Relaxed structures from a DFT study of Al in place of Ti at the 180° domain wall on (100) in tetragonal BaTiO3

They can include metastable forms and reference structures, such as a clean host or a free molecule. Learned potentials proposed many of the starting structures, and made any amorphous part.

The defect with the wall at one place (AlBa36O108Ti35, charge -1), relaxed in r2SCAN+rVV10:
180
Lattice="8.3186 0 0 0 7.8106 0 -0.0004 0 35.1627" pbc="T T T"
O 2.059 1.97 0.004
O 6.219 1.971 0.004
O 2.06 5.876 0.006
O 6.219 5.876 0.004
O 2.109 0.018 1.956
O 6.269 0.018 1.955
O 0.096 1.971 1.959
Ti 1.928 1.972 1.953
O 4.255 1.971 1.959
Ti 6.088 1.972 1.953
O 2.109 3.923 1.956
O 6.269 3.923 1.955
O 0.095 5.876 1.959
Ti 1.928 5.877 1.951
O 4.256 5.876 1.96
Ti 6.088 5.877 1.953
Ba 4.082 0.018 3.911
Ba 8.243 0.018 3.91
O 2.107 1.971 3.911
O 6.267 1.971 3.911
Ba 4.082 3.924 3.911
Ba 8.243 3.924 3.91
O 2.107 5.876 3.911
O 6.267 5.876 3.911
O 2.105 0.019 5.863
O 6.264 0.019 5.863
O 0.098 1.971 5.865
Ti 1.924 1.971 5.869
O 4.257 1.971 5.865
Ti 6.084 1.971 5.87
O 2.105 3.923 5.863
O 6.264 3.924 5.863
O 0.097 5.877 5.865
Ti 1.924 5.876 5.87
O 4.258 5.877 5.865
Ti 6.084 5.876 5.869
Ba 4.082 0.018 7.823
Ba 8.243 0.018 7.824
O 2.107 1.971 7.815
O 6.266 1.971 7.815
Ba 4.082 3.924 7.823
Ba 8.243 3.924 7.824
O 2.107 5.877 7.814
O 6.267 5.876 7.815
O 2.108 0.019 9.771
O 6.268 0.018 9.772
O 0.095 1.971 9.771
Ti 1.927 1.971 9.784
O 4.254 1.971 9.771
Ti 6.087 1.972 9.786
O 2.108 3.923 9.771
O 6.268 3.923 9.772
O 0.093 5.876 9.771
Ti 1.927 5.877 9.791
O 4.256 5.876 9.77
Ti 6.088 5.877 9.784
Ba 4.134 0.017 11.739
Ba 8.296 0.018 11.739
O 2.059 1.971 11.723
O 6.218 1.97 11.723
Ba 4.134 3.926 11.739
Ba 8.296 3.925 11.739
O 2.06 5.876 11.718
O 6.219 5.875 11.723
O 2.009 0.02 13.674
O 6.168 0.017 13.676
Ti 2.192 1.971 13.703
O 4.023 1.971 13.691
Ti 6.35 1.973 13.708
O 8.182 1.971 13.69
O 2.009 3.922 13.674
O 6.168 3.922 13.676
Ti 2.192 5.876 13.725
O 4.027 5.876 13.691
Ti 6.349 5.879 13.704
O 8.182 5.876 13.689
O 2.013 1.971 15.632
O 6.177 1.97 15.633
O 2.02 5.877 15.627
O 6.179 5.875 15.63
Ba 0.045 0.015 15.655
Ba 4.196 0.015 15.659
Ba 0.045 3.928 15.655
Ba 4.197 3.928 15.659
O 2.019 0.017 17.589
O 6.186 0.018 17.582
Ti 2.2 1.971 17.613
O 4.022 1.971 17.591
Ti 6.37 1.972 17.616
O 8.191 1.971 17.598
O 2.019 3.925 17.589
O 6.186 3.922 17.582
O 4.028 5.876 17.594
Ti 6.366 5.877 17.613
O 8.197 5.876 17.599
Ti 2.201 5.876 17.671
O 2.018 1.971 19.535
O 6.183 1.97 19.538
O 6.181 5.876 19.52
Ba 4.192 0.007 19.572
Ba 0.062 3.946 19.585
Ba 4.191 3.935 19.572
O 2.057 5.877 19.571
Ba 0.062 7.807 19.585
O 6.191 0.035 21.493
Ti 2.21 1.97 21.493
O 4.041 1.971 21.493
Ti 6.366 1.971 21.493
O 8.2 1.971 21.493
O 2.061 3.946 21.493
O 6.191 3.906 21.493
Al 2.263 5.875 21.493
O 4.127 5.876 21.493
Ti 6.273 5.877 21.493
O 8.126 5.876 21.493
O 2.062 7.807 21.493
Ba 4.192 0.008 23.414
O 2.019 1.971 23.45
O 6.184 1.97 23.447
Ba 0.063 3.946 23.4
Ba 4.192 3.935 23.413
O 2.057 5.876 23.415
Ba 0.063 7.807 23.4
O 6.182 5.876 23.466
Ti 2.203 5.878 25.315
O 2.022 0.017 25.397
O 6.188 0.018 25.404
Ti 2.202 1.972 25.373
O 4.024 1.971 25.394
Ti 6.372 1.973 25.37
O 8.193 1.971 25.388
O 2.021 3.924 25.397
O 6.189 3.922 25.403
O 4.03 5.876 25.391
Ti 6.368 5.878 25.372
O 8.2 5.876 25.386
Ba 0.049 0.016 27.329
Ba 4.2 0.016 27.326
Ba 0.049 3.928 27.329
Ba 4.2 3.928 27.326
O 2.015 1.97 27.353
O 6.179 1.97 27.352
O 2.021 5.876 27.358
O 6.181 5.875 27.355
O 2.019 0.019 29.308
O 6.178 0.017 29.305
Ti 2.2 1.973 29.282
O 4.026 1.971 29.296
Ti 6.359 1.974 29.278
O 8.185 1.971 29.297
O 2.019 3.921 29.308
O 6.178 3.922 29.305
Ti 2.2 5.878 29.26
O 4.029 5.876 29.296
Ti 6.357 5.879 29.281
O 8.185 5.876 29.299
Ba 0.04 0.018 31.244
Ba 4.196 0.018 31.242
Ba 0.04 3.926 31.244
Ba 4.196 3.926 31.242
O 2.015 1.97 31.259
O 6.173 1.97 31.259
O 2.015 5.875 31.264
O 6.173 5.875 31.259
O 2.009 0.019 33.216
O 6.168 0.018 33.214
Ti 2.191 1.972 33.195
O 4.023 1.971 33.204
Ti 6.349 1.972 33.193
O 8.182 1.971 33.203
O 2.009 3.922 33.216
O 6.168 3.923 33.214
Ti 2.191 5.878 33.187
O 4.024 5.876 33.203
Ti 6.348 5.877 33.195
O 8.181 5.876 33.204
Ba 4.136 0.018 35.159
Ba 8.297 0.019 35.158
Ba 4.136 3.925 35.159
Ba 8.297 3.925 35.158

The defect with the wall at one place (AlBa36O108Ti35, charge -1), relaxed in r2SCAN+rVV10:
180
Lattice="8.3186 0 0 0 7.8106 0 -0.0004 0 35.1627" pbc="T T T"
Ba 4.151 0.019 0.015
Ba 8.313 0.017 0.016
O 2.069 1.971 -0.001
O 6.229 1.971 -0.001
Ba 4.151 3.925 0.015
Ba 8.313 3.927 0.016
O 6.229 5.876 -0.001
O 2.12 0.02 1.95
O 6.28 0.019 1.952
O 0.106 1.971 1.968
Ti 1.937 1.973 1.979
O 4.266 1.971 1.966
Ti 6.097 1.972 1.984
O 2.12 3.922 1.95
O 6.28 3.924 1.952
O 0.102 5.877 1.967
Ti 1.937 5.878 2.002
O 4.266 5.877 1.965
Ti 6.099 5.877 1.98
Ba 4.084 0.016 3.932
Ba 8.251 0.015 3.935
O 2.116 1.971 3.909
O 6.27 1.972 3.909
Ba 4.084 3.927 3.932
Ba 8.251 3.928 3.935
O 2.11 5.876 3.903
O 6.268 5.877 3.907
O 2.11 0.018 5.865
O 6.262 0.02 5.858
O 0.107 1.972 5.867
Ti 1.928 1.971 5.889
O 4.256 1.972 5.874
Ti 6.077 1.971 5.893
O 2.11 3.926 5.865
O 6.261 3.924 5.858
O 0.101 5.877 5.87
Ti 1.928 5.877 5.947
O 4.25 5.877 5.876
Ti 6.081 5.876 5.889
Ba 8.256 0.008 7.848
O 2.111 1.972 7.812
O 6.265 1.971 7.815
Ba 8.256 3.936 7.848
O 2.072 5.877 7.848
O 6.267 5.877 7.796
Ba 4.067 3.946 7.861
Ba 4.066 7.808 7.861
O 6.256 0.035 9.769
O 0.088 1.971 9.769
Ti 1.919 1.972 9.77
O 4.248 1.972 9.769
Ti 6.082 1.973 9.77
O 2.068 3.946 9.769
O 6.256 3.906 9.769
O 0.001 5.877 9.769
Al 1.867 5.877 9.769
O 4.321 5.877 9.769
Ti 6.175 5.879 9.769
O 2.068 7.808 9.769
Ba 8.255 0.008 11.69
O 2.11 1.972 11.727
O 6.264 1.97 11.724
Ba 4.066 3.948 11.677
Ba 8.255 3.936 11.69
O 2.072 5.877 11.691
O 6.266 5.875 11.743
Ba 4.066 7.809 11.677
Ti 6.075 1.975 13.646
Ti 1.926 5.877 13.592
Ti 6.08 5.88 13.649
O 2.107 0.018 13.673
O 6.26 0.017 13.68
O 0.105 1.971 13.671
Ti 1.927 1.972 13.65
O 4.255 1.971 13.664
O 2.108 3.926 13.673
O 6.259 3.921 13.68
O 0.099 5.876 13.669
O 4.248 5.877 13.663
Ba 4.08 0.016 15.606
Ba 8.247 0.015 15.603
O 2.114 1.972 15.63
O 6.268 1.97 15.629
Ba 4.08 3.928 15.606
Ba 8.247 3.928 15.603
O 2.108 5.877 15.635
O 6.266 5.875 15.632
Ti 1.929 5.877 17.536
O 2.109 0.021 17.584
O 6.269 0.018 17.582
O 0.103 1.971 17.572
Ti 1.929 1.971 17.559
O 4.262 1.971 17.575
Ti 6.088 1.973 17.555
O 2.109 3.923 17.584
O 6.269 3.923 17.582
O 0.1 5.877 17.573
O 4.262 5.877 17.576
Ti 6.09 5.878 17.558
Ba 4.089 0.018 19.521
Ba 8.251 0.018 19.519
O 2.114 1.971 19.536
O 6.274 1.971 19.536
Ba 4.089 3.926 19.521
Ba 8.251 3.926 19.519
O 2.114 5.877 19.541
O 6.274 5.876 19.536
O 2.12 0.019 21.493
O 6.279 0.018 21.491
O 0.106 1.971 21.481
Ti 1.938 1.973 21.473
O 4.265 1.971 21.48
Ti 6.098 1.972 21.47
O 2.12 3.922 21.493
O 6.279 3.924 21.491
O 0.104 5.877 21.48
Ti 1.938 5.878 21.463
O 4.266 5.877 21.481
Ti 6.099 5.877 21.472
Ba 4.15 0.019 23.436
Ba 8.311 0.018 23.436
O 2.069 1.971 23.444
O 6.228 1.971 23.444
Ba 4.15 3.925 23.436
Ba 8.311 3.926 23.436
O 2.069 5.876 23.446
O 6.229 5.876 23.444
O 2.019 0.018 25.395
O 6.178 0.018 25.395
Ti 2.2 1.973 25.393
O 4.033 1.971 25.399
Ti 6.359 1.973 25.393
O 8.192 1.971 25.399
O 2.019 3.922 25.395
O 6.178 3.923 25.395
Ti 2.2 5.878 25.391
O 4.034 5.877 25.399
Ti 6.359 5.879 25.393
O 8.191 5.877 25.399
Ba 0.046 0.019 27.35
Ba 4.204 0.019 27.35
O 2.021 1.97 27.35
O 6.18 1.97 27.35
Ba 0.046 3.926 27.35
Ba 4.204 3.925 27.35
O 2.021 5.876 27.35
O 6.18 5.875 27.351
O 2.024 0.018 29.302
O 6.183 0.017 29.303
Ti 2.204 1.974 29.308
O 4.031 1.971 29.304
Ti 6.364 1.974 29.309
O 8.19 1.971 29.304
O 2.024 3.922 29.302
O 6.183 3.922 29.303
Ti 2.205 5.879 29.311
O 4.032 5.876 29.304
Ti 6.363 5.88 29.308
O 8.189 5.876 29.304
Ba 0.047 0.019 31.263
Ba 4.205 0.019 31.263
O 2.022 1.97 31.254
O 6.181 1.97 31.254
Ba 0.047 3.926 31.263
Ba 4.205 3.926 31.263
O 2.022 5.876 31.252
O 6.181 5.876 31.255
O 2.021 0.019 33.209
O 6.18 0.018 33.211
Ti 2.201 1.973 33.222
O 4.033 1.971 33.21
Ti 6.361 1.973 33.225
O 8.193 1.971 33.21
O 2.021 3.922 33.209
O 6.18 3.923 33.211
Ti 2.201 5.879 33.232
O 4.035 5.877 33.21
Ti 6.359 5.878 33.223
O 8.192 5.877 33.209
O 2.068 5.876 35.157

The defect with the wall at one place (AlBa36O108Ti35, charge -1), relaxed in r2SCAN+rVV10:
180
Lattice="8.3186 0 0 0 7.8106 0 -0.0004 0 35.1627" pbc="T T T"
Ba 4.143 0.019 0.002
Ba 8.303 0.019 0.001
O 2.064 1.971 0.001
O 6.223 1.972 0.001
Ba 4.143 3.926 0.002
Ba 8.303 3.926 0.001
O 2.064 5.877 0.001
O 6.223 5.877 0.001
O 2.115 0.019 1.952
O 6.274 0.019 1.953
O 0.101 1.972 1.961
Ti 1.933 1.973 1.962
O 4.26 1.972 1.961
Ti 6.093 1.973 1.963
O 2.115 3.924 1.952
O 6.274 3.924 1.953
O 0.1 5.877 1.961
Ti 1.933 5.878 1.965
O 4.261 5.877 1.961
Ti 6.093 5.878 1.962
Ba 4.087 0.019 3.916
Ba 8.248 0.019 3.916
O 2.112 1.972 3.908
O 6.271 1.972 3.908
Ba 4.087 3.925 3.916
Ba 8.247 3.925 3.916
O 2.112 5.877 3.906
O 6.271 5.877 3.908
O 2.109 0.021 5.86
O 6.269 0.019 5.861
O 0.101 1.972 5.867
Ti 1.928 1.972 5.877
O 4.261 1.972 5.866
Ti 6.088 1.972 5.879
O 2.109 3.924 5.86
O 6.268 3.925 5.861
O 0.1 5.877 5.867
Ti 1.928 5.877 5.886
O 4.262 5.878 5.866
Ti 6.089 5.877 5.877
Ba 4.085 0.018 7.83
Ba 8.247 0.018 7.831
O 2.111 1.972 7.813
O 6.269 1.972 7.813
Ba 4.085 3.926 7.83
Ba 8.246 3.926 7.831
O 2.111 5.878 7.808
O 6.27 5.877 7.813
O 2.111 0.022 9.769
O 6.27 0.019 9.77
O 0.098 1.972 9.771
Ti 1.93 1.972 9.79
O 4.257 1.972 9.774
Ti 6.088 1.973 9.795
O 2.111 3.923 9.769
O 6.269 3.924 9.77
O 0.097 5.877 9.774
Ti 1.932 5.878 9.813
O 4.258 5.878 9.773
Ti 6.091 5.878 9.792
Ba 4.134 0.015 11.749
Ba 8.302 0.017 11.747
O 2.058 1.973 11.723
O 6.223 1.971 11.722
Ba 4.134 3.929 11.749
Ba 8.301 3.928 11.747
O 2.064 5.878 11.717
O 6.225 5.876 11.72
O 2.009 0.018 13.678
O 6.174 0.019 13.671
Ti 2.192 1.972 13.706
O 4.019 1.972 13.686
Ti 6.36 1.974 13.71
O 8.187 1.972 13.693
O 2.008 3.927 13.678
O 6.175 3.923 13.671
O 4.025 5.877 13.689
Ti 6.356 5.88 13.707
O 8.193 5.878 13.695
Ti 2.193 5.877 13.764
O 2.016 1.973 15.629
O 6.18 1.971 15.632
O 6.179 5.876 15.613
Ba 4.187 0.009 15.665
Ba 0.058 3.947 15.678
Ba 4.188 3.936 15.665
O 2.053 5.878 15.664
Ba 0.058 7.809 15.678
O 6.188 0.036 17.587
Ti 2.207 1.973 17.587
O 4.038 1.972 17.587
Ti 6.363 1.972 17.587
O 8.197 1.972 17.586
O 2.058 3.947 17.586
O 6.189 3.907 17.587
Al 2.259 5.878 17.587
O 4.125 5.877 17.587
Ti 6.271 5.878 17.587
O 8.124 5.878 17.586
O 2.058 7.808 17.586
Ba 4.191 0.009 19.508
O 2.017 1.972 19.544
O 6.183 1.972 19.542
Ba 0.061 3.947 19.494
Ba 4.191 3.936 19.508
O 2.055 5.877 19.509
Ba 0.061 7.808 19.494
O 6.181 5.877 19.56
Ti 2.202 5.878 21.409
O 2.021 0.018 21.49
O 6.188 0.02 21.498
Ti 2.201 1.973 21.468
O 4.024 1.972 21.488
Ti 6.371 1.972 21.465
O 8.193 1.972 21.483
O 2.021 3.926 21.49
O 6.188 3.924 21.498
O 4.029 5.877 21.485
Ti 6.367 5.878 21.467
O 8.199 5.878 21.48
Ba 0.049 0.016 23.424
Ba 4.2 0.016 23.42
O 2.015 1.972 23.447
O 6.179 1.972 23.447
Ba 0.049 3.929 23.424
Ba 4.2 3.929 23.42
O 6.181 5.877 23.449
O 2.022 5.877 23.452
O 2.021 0.021 25.401
O 6.18 0.019 25.399
Ti 2.201 1.973 25.377
O 4.027 1.972 25.39
Ti 6.36 1.973 25.372
O 8.186 1.972 25.392
O 2.021 3.922 25.401
O 6.18 3.924 25.399
Ti 2.201 5.878 25.354
O 4.031 5.877 25.39
Ti 6.359 5.879 25.375
O 8.186 5.877 25.392
Ba 0.043 0.019 27.337
Ba 4.199 0.018 27.336
Ba 0.043 3.927 27.337
Ba 4.2 3.927 27.336
O 2.016 1.972 27.353
O 6.174 1.971 27.353
O 2.016 5.877 27.357
O 6.175 5.876 27.353
O 2.018 0.02 29.306
O 6.177 0.018 29.305
Ti 2.199 1.974 29.29
O 4.026 1.972 29.299
Ti 6.358 1.974 29.287
O 8.184 1.972 29.299
O 2.018 3.923 29.306
O 6.177 3.923 29.305
Ti 2.199 5.879 29.281
O 4.027 5.877 29.299
Ti 6.357 5.88 29.289
O 8.184 5.877 29.3
Ba 4.198 0.019 31.25
Ba 0.04 3.926 31.25
Ba 4.198 3.926 31.25
Ba 0.04 0.02 31.25
O 2.015 1.971 31.258
O 6.174 1.971 31.257
O 2.015 5.877 31.259
O 6.174 5.876 31.257
O 2.013 0.019 33.213
O 6.171 0.019 33.213
Ti 2.194 1.973 33.204
O 4.026 1.972 33.205
Ti 6.353 1.973 33.203
O 8.185 1.972 33.205
O 2.012 3.924 33.213
O 6.172 3.924 33.213
Ti 2.194 5.879 33.202
O 4.027 5.877 33.205
Ti 6.352 5.878 33.204
O 8.185 5.877 33.205

The defect with the wall at one place (AlBa36O108Ti35, charge -1), relaxed in r2SCAN+rVV10:
180
Lattice="8.3186 0 0 0 7.8106 0 -0.0004 0 35.1627" pbc="T T T"
Ba 4.145 0.02 0.002
Ba 8.305 0.019 0.002
O 2.066 1.971 0.002
O 6.225 1.972 0.001
Ba 4.145 3.926 0.002
Ba 8.305 3.926 0.002
O 2.066 5.877 0.002
O 6.225 5.877 0.001
O 2.118 0.019 1.953
O 6.277 0.019 1.953
O 0.104 1.972 1.961
Ti 1.937 1.973 1.962
O 4.264 1.972 1.961
Ti 6.096 1.973 1.963
O 2.118 3.924 1.953
O 6.277 3.924 1.953
O 0.103 5.877 1.961
Ti 1.937 5.878 1.964
O 4.264 5.877 1.961
Ti 6.097 5.878 1.962
Ba 4.091 0.019 3.916
Ba 8.252 0.019 3.917
O 2.116 1.972 3.908
O 6.276 1.972 3.908
Ba 4.091 3.925 3.916
Ba 8.252 3.925 3.917
O 2.116 5.877 3.907
O 6.275 5.877 3.908
O 2.114 0.021 5.86
O 6.274 0.019 5.861
O 0.106 1.972 5.867
Ti 1.933 1.972 5.877
O 4.266 1.972 5.867
Ti 6.093 1.972 5.879
O 2.114 3.924 5.86
O 6.274 3.925 5.861
O 0.105 5.878 5.867
Ti 1.933 5.877 5.886
O 4.267 5.877 5.866
Ti 6.094 5.877 5.877
Ba 4.09 0.019 7.829
Ba 8.252 0.018 7.83
O 2.116 1.972 7.813
O 6.277 1.972 7.813
Ba 4.09 3.926 7.829
Ba 8.252 3.926 7.83
O 2.117 5.878 7.809
O 6.276 5.877 7.813
O 2.113 0.022 9.765
O 6.273 0.019 9.767
O 0.105 1.972 9.775
Ti 1.93 1.972 9.791
O 4.267 1.972 9.775
Ti 6.093 1.973 9.794
O 2.113 3.923 9.765
O 6.273 3.924 9.767
O 0.104 5.877 9.776
Ti 1.933 5.877 9.812
O 4.266 5.877 9.775
Ti 6.093 5.878 9.791
Ba 4.086 0.019 11.742
Ba 8.254 0.013 11.748
O 2.112 1.973 11.719
O 6.276 1.971 11.718
Ba 4.086 3.927 11.742
Ba 8.254 3.931 11.749
O 2.111 5.878 11.715
O 6.275 5.876 11.717
O 2.115 0.021 13.679
O 6.274 0.017 13.673
O 0.101 1.972 13.681
Ti 1.927 1.971 13.701
O 4.265 1.972 13.675
Ti 6.092 1.974 13.701
O 2.115 3.925 13.679
O 6.274 3.924 13.673
O 0.112 5.877 13.692
O 4.253 5.877 13.674
Ti 6.088 5.88 13.7
Ti 1.946 5.876 13.759
O 2.061 1.973 15.625
O 6.228 1.971 15.628
O 6.22 5.876 15.611
Ba 4.126 0.01 15.663
Ba 4.126 3.935 15.663
Ba 8.312 3.946 15.674
O 2.079 5.878 15.66
Ba 8.312 7.809 15.675
O 6.176 0.037 17.583
Ti 2.195 1.973 17.588
O 4.032 1.972 17.588
Ti 6.353 1.972 17.587
O 8.194 1.972 17.59
O 2.046 3.947 17.582
O 6.176 3.907 17.583
Al 2.245 5.878 17.585
O 4.121 5.878 17.583
Ti 6.258 5.878 17.585
O 8.118 5.878 17.59
O 2.046 7.808 17.582
Ba 4.184 0.009 19.506
O 2.013 1.972 19.544
O 6.178 1.972 19.541
Ba 0.055 3.948 19.493
Ba 4.184 3.936 19.507
O 2.053 5.877 19.507
Ba 0.055 7.808 19.493
O 6.174 5.877 19.559
Ti 2.198 5.878 21.409
O 2.016 0.018 21.489
O 6.183 0.02 21.497
Ti 2.197 1.973 21.468
O 4.019 1.972 21.488
Ti 6.367 1.973 21.464
O 8.188 1.972 21.482
O 2.016 3.926 21.489
O 6.183 3.924 21.497
O 4.024 5.877 21.485
Ti 6.362 5.878 21.465
O 8.194 5.878 21.479
Ba 0.045 0.016 23.423
Ba 4.197 0.016 23.42
O 2.011 1.972 23.447
O 6.176 1.972 23.447
Ba 0.045 3.929 23.423
Ba 4.197 3.929 23.42
O 6.178 5.877 23.449
O 2.018 5.877 23.451
O 2.018 0.021 25.401
O 6.177 0.019 25.399
Ti 2.198 1.973 25.377
O 4.024 1.972 25.39
Ti 6.358 1.974 25.372
O 8.184 1.972 25.392
O 2.018 3.922 25.401
O 6.177 3.924 25.399
Ti 2.198 5.879 25.354
O 4.028 5.877 25.39
Ti 6.356 5.879 25.375
O 8.184 5.877 25.392
Ba 0.041 0.019 27.337
Ba 4.198 0.019 27.336
Ba 0.041 3.927 27.337
Ba 4.198 3.927 27.336
O 2.014 1.971 27.353
O 6.172 1.971 27.353
O 2.014 5.877 27.357
O 6.173 5.876 27.353
O 2.018 0.02 29.306
O 6.176 0.018 29.305
Ti 2.198 1.974 29.289
O 4.025 1.972 29.299
Ti 6.357 1.974 29.287
O 8.183 1.972 29.299
O 2.018 3.923 29.306
O 6.176 3.923 29.304
Ti 2.198 5.879 29.28
O 4.026 5.877 29.299
Ti 6.356 5.88 29.289
O 8.183 5.877 29.299
Ba 0.04 0.02 31.25
Ba 4.198 0.019 31.25
Ba 0.04 3.926 31.25
Ba 4.198 3.926 31.25
O 2.016 1.971 31.258
O 6.174 1.971 31.257
O 2.015 5.877 31.259
O 6.175 5.876 31.257
O 2.014 0.019 33.213
O 6.173 0.019 33.213
Ti 2.195 1.974 33.204
O 4.027 1.972 33.205
Ti 6.354 1.973 33.203
O 8.187 1.972 33.205
O 2.014 3.923 33.213
O 6.173 3.924 33.213
Ti 2.195 5.879 33.201
O 4.028 5.877 33.205
Ti 6.353 5.878 33.204
O 8.186 5.877 33.205

The defect with the wall at one place (AlBa36O108Ti35, charge -1), relaxed in r2SCAN+rVV10:
180
Lattice="8.3186 0 0 0 7.8106 0 -0.0004 0 35.1627" pbc="T T T"
Ba 4.144 0.019 0.002
Ba 8.305 0.019 0.002
O 2.065 1.971 0.002
O 6.225 1.972 0.002
Ba 4.144 3.926 0.002
Ba 8.305 3.926 0.002
O 2.065 5.877 0.002
O 6.225 5.877 0.002
O 2.117 0.019 1.954
O 6.277 0.019 1.954
O 0.103 1.972 1.962
Ti 1.936 1.973 1.963
O 4.263 1.972 1.962
Ti 6.096 1.973 1.964
O 2.117 3.924 1.954
O 6.277 3.924 1.954
O 0.103 5.877 1.962
Ti 1.936 5.878 1.965
O 4.264 5.877 1.962
Ti 6.096 5.878 1.963
Ba 4.09 0.019 3.917
Ba 8.251 0.019 3.917
O 2.115 1.972 3.909
O 6.275 1.972 3.909
Ba 4.09 3.925 3.917
Ba 8.251 3.925 3.917
O 2.116 5.877 3.907
O 6.275 5.877 3.909
O 2.113 0.021 5.861
O 6.273 0.02 5.862
O 0.106 1.972 5.868
Ti 1.933 1.972 5.878
O 4.266 1.972 5.868
Ti 6.093 1.972 5.88
O 2.113 3.924 5.861
O 6.273 3.925 5.862
O 0.105 5.877 5.867
Ti 1.933 5.877 5.886
O 4.267 5.877 5.867
Ti 6.093 5.877 5.878
Ba 4.09 0.018 7.83
Ba 8.252 0.018 7.831
O 2.117 1.972 7.814
O 6.277 1.972 7.814
Ba 4.09 3.926 7.83
Ba 8.252 3.926 7.831
O 2.117 5.878 7.809
O 6.276 5.877 7.814
O 2.113 0.022 9.766
O 6.273 0.019 9.768
O 0.106 1.972 9.777
Ti 1.932 1.972 9.79
O 4.266 1.972 9.775
Ti 6.092 1.973 9.795
O 2.113 3.923 9.766
O 6.273 3.924 9.768
O 0.103 5.877 9.777
Ti 1.932 5.877 9.813
O 4.266 5.877 9.775
Ti 6.093 5.878 9.792
Ba 4.086 0.016 11.743
Ba 8.253 0.016 11.747
O 2.119 1.973 11.72
O 6.274 1.971 11.72
Ba 4.086 3.929 11.743
Ba 8.252 3.929 11.747
O 2.113 5.878 11.715
O 6.272 5.876 11.718
O 2.115 0.018 13.677
O 6.266 0.018 13.67
O 0.112 1.972 13.679
Ti 1.934 1.972 13.699
O 4.261 1.972 13.685
Ti 6.082 1.974 13.703
O 2.115 3.927 13.677
O 6.266 3.923 13.67
O 0.106 5.877 13.681
O 4.255 5.878 13.688
Ti 6.087 5.88 13.701
Ti 1.933 5.877 13.758
O 2.117 1.973 15.623
O 6.271 1.971 15.626
O 6.276 5.876 15.607
Ba 8.265 0.009 15.66
Ba 4.076 3.948 15.674
Ba 8.265 3.936 15.66
O 2.078 5.878 15.659
Ba 4.075 7.808 15.674
O 6.273 0.037 17.585
O 0.098 1.972 17.579
Ti 1.935 1.973 17.58
O 4.255 1.972 17.577
Ti 6.096 1.973 17.58
O 2.084 3.947 17.584
O 6.273 3.907 17.585
O 0.01 5.877 17.584
Al 1.885 5.878 17.582
O 4.331 5.878 17.577
Ti 6.192 5.878 17.582
O 2.084 7.808 17.584
Ba 0.005 0.01 19.504
O 2.07 1.972 19.541
O 6.22 1.972 19.538
Ba 0.005 3.935 19.504
Ba 4.139 3.947 19.493
O 2.051 5.877 19.507
Ba 4.138 7.809 19.493
O 6.229 5.877 19.556
Ti 2.185 5.878 21.407
O 2.015 0.02 21.487
O 6.176 0.018 21.494
Ti 2.204 1.973 21.466
O 4.03 1.972 21.485
Ti 6.357 1.973 21.465
O 8.184 1.972 21.491
O 2.015 3.924 21.487
O 6.176 3.925 21.494
O 4.019 5.877 21.474
Ti 6.362 5.878 21.467
O 8.196 5.877 21.493
Ba 0.045 0.019 23.425
Ba 4.195 0.014 23.418
O 2.019 1.972 23.447
O 6.173 1.972 23.448
Ba 0.045 3.926 23.425
Ba 4.195 3.931 23.418
O 6.175 5.877 23.45
O 2.019 5.877 23.451
O 2.018 0.021 25.401
O 6.176 0.019 25.399
Ti 2.201 1.973 25.376
O 4.026 1.972 25.391
Ti 6.356 1.973 25.373
O 8.182 1.972 25.392
O 2.018 3.922 25.401
O 6.177 3.924 25.4
Ti 2.198 5.879 25.354
O 4.027 5.877 25.391
Ti 6.356 5.879 25.375
O 8.183 5.877 25.392
Ba 0.041 0.019 27.337
Ba 4.197 0.018 27.336
Ba 0.041 3.927 27.337
Ba 4.197 3.927 27.337
O 2.014 1.971 27.354
O 6.172 1.971 27.354
O 2.013 5.877 27.358
O 6.173 5.876 27.354
O 2.017 0.02 29.307
O 6.176 0.018 29.305
Ti 2.198 1.974 29.29
O 4.024 1.972 29.3
Ti 6.356 1.975 29.287
O 8.183 1.972 29.299
O 2.017 3.923 29.307
O 6.176 3.923 29.305
Ti 2.197 5.879 29.281
O 4.025 5.877 29.3
Ti 6.356 5.88 29.289
O 8.183 5.877 29.3
Ba 0.04 0.02 31.25
Ba 4.198 0.019 31.25
O 2.015 1.971 31.259
O 6.174 1.971 31.258
Ba 0.04 3.926 31.25
Ba 4.198 3.926 31.25
O 2.015 5.877 31.26
O 6.174 5.876 31.258
O 2.013 0.019 33.214
O 6.172 0.019 33.214
Ti 2.194 1.974 33.204
O 4.027 1.972 33.206
Ti 6.353 1.973 33.204
O 8.186 1.972 33.206
O 2.013 3.923 33.214
O 6.172 3.924 33.214
Ti 2.194 5.879 33.202
O 4.028 5.877 33.206
Ti 6.353 5.878 33.204
O 8.185 5.877 33.206
